Relaxed structures: Li2CaAg2P2

Biaxial strain was applied to Li2CaAg2P2 in the (10-10) plane. Positive strain is tensile. Indices refer to the conventional cell of the ordered crystal (R-3m). The atoms and the rest of the lattice relaxed, so that the only stress is the imposed one.

Li2CaAg2P2 (R-3m), -0.8% biaxial strain in the (10-10) plane, relaxed in r2SCAN (VASP):
{"group": "C2/m", "cell": {"a": 7.509, "b": 4.278, "c": 7.914, "beta": 108.19}, "sites": [["Ag", "4i", 0.0714, 0.5, 0.7135], ["Ca", "2a", 0, 0, 0], ["Li", "4i", 0.1408, 0, 0.4188], ["P", "4i", 0.2463, 0.5, 0.2452]]}

Li2CaAg2P2 (R-3m), -0.8% biaxial strain in the (10-10) plane, relaxed in PBEsol (VASP):
{"group": "C2/m", "cell": {"a": 7.412, "b": 4.225, "c": 7.836, "beta": 108.09}, "sites": [["Ag", "4i", 0.0708, 0.5, 0.7104], ["Ca", "2a", 0, 0, 0], ["Li", "4i", 0.1409, 0, 0.4217], ["P", "4i", 0.2448, 0.5, 0.2409]]}

Li2CaAg2P2 (R-3m), -1.6% biaxial strain in the (10-10) plane, relaxed in r2SCAN (VASP):
{"group": "C2/m", "cell": {"a": 7.549, "b": 4.244, "c": 7.852, "beta": 108.24}, "sites": [["Ag", "4i", 0.0718, 0.5, 0.7126], ["Ca", "2a", 0, 0, 0], ["Li", "4i", 0.1412, 0, 0.4186], ["P", "4i", 0.2437, 0.5, 0.2444]]}

Li2CaAg2P2 (R-3m), -1.6% biaxial strain in the (10-10) plane, relaxed in PBEsol (VASP):
{"group": "C2/m", "cell": {"a": 7.451, "b": 4.191, "c": 7.77, "beta": 108.03}, "sites": [["Ag", "4i", 0.0714, 0.5, 0.7097], ["Ca", "2a", 0, 0, 0], ["Li", "4i", 0.1412, 0, 0.4219], ["P", "4i", 0.2423, 0.5, 0.2401]]}

Li2CaAg2P2 (R-3m), -2.4% biaxial strain in the (10-10) plane, relaxed in r2SCAN (VASP):
{"group": "C2/m", "cell": {"a": 7.59, "b": 4.209, "c": 7.786, "beta": 108.19}, "sites": [["Ag", "4i", 0.0725, 0.5, 0.7116], ["Ca", "2a", 0, 0, 0], ["Li", "4i", 0.1416, 0, 0.4188], ["P", "4i", 0.2409, 0.5, 0.2441]]}

Li2CaAg2P2 (R-3m), -2.4% biaxial strain in the (10-10) plane, relaxed in PBEsol (VASP):
{"group": "C2/m", "cell": {"a": 7.492, "b": 4.157, "c": 7.703, "beta": 107.95}, "sites": [["Ag", "4i", 0.072, 0.5, 0.7092], ["Ca", "2a", 0, 0, 0], ["Li", "4i", 0.1416, 0, 0.422], ["P", "4i", 0.2396, 0.5, 0.2392]]}

Li2CaAg2P2 (R-3m), -2.4% biaxial strain in the (10-10) plane, other dimensions held, relaxed in r2SCAN (VASP):
{"group": "C2/m", "cell": {"a": 7.47, "b": 4.209, "c": 7.805, "beta": 108.6}, "sites": [["Ag", "4i", 0.071, 0.5, 0.7107], ["Ca", "2a", 0, 0, 0], ["Li", "4i", 0.1405, 0, 0.419], ["P", "4i", 0.244, 0.5, 0.2438]]}

Li2CaAg2P2 (R-3m), -2.4% biaxial strain in the (10-10) plane, other dimensions held, relaxed in PBEsol (VASP):
{"group": "C2/m", "cell": {"a": 7.376, "b": 4.157, "c": 7.73, "beta": 108.55}, "sites": [["Ag", "4i", 0.07, 0.5, 0.7082], ["Ca", "2a", 0, 0, 0], ["Li", "4i", 0.1418, 0, 0.4224], ["P", "4i", 0.2427, 0.5, 0.2389]]}
